Relaxed structures: NiAl3 with Sn on 3 of 24 Al sites

The cell and atoms relaxed within their starting symmetry. The learned potential PET-MAD chose the sites of any additives.

The crystal (Al21Ni8Sn3), relaxed in r2SCAN:
{"group": "Cm", "cell": {"a": 9.772, "b": 14.896, "c": 8.151, "beta": 125.92}, "sites": [["Al", "2a", 0.3349, 0.5, 0.5032], ["Al", "2a", 0.4189, 0.5, 0.0082], ["Al", "2a", 0.4243, 0, 0.0074], ["Al", "4b", 0.0978, 0.1508, 0.3172], ["Al", "4b", 0.104, 0.3503, 0.3209], ["Al", "4b", 0.1429, 0.0972, 0.6767], ["Al", "4b", 0.1541, 0.4034, 0.6788], ["Al", "4b", 0.2758, 0.4033, 0.1648], ["Al", "4b", 0.278, 0.0978, 0.1541], ["Al", "4b", 0.3302, 0.251, 0.9949], ["Al", "4b", 0.4721, 0.3494, 0.841], ["Al", "4b", 0.4724, 0.1506, 0.8436], ["Ni", "2a", 0.0201, 0, 0.3689], ["Ni", "2a", 0.0334, 0.5, 0.3678], ["Ni", "2a", 0.0819, 0, 0.8661], ["Ni", "2a", 0.0894, 0.5, 0.8684], ["Ni", "4b", 0.1613, 0.2493, 0.1283], ["Ni", "4b", 0.2263, 0.2492, 0.635], ["Sn", "2a", 0.3312, 0, 0.4926], ["Sn", "4b", 0.4178, 0.2484, 0.5035]]}
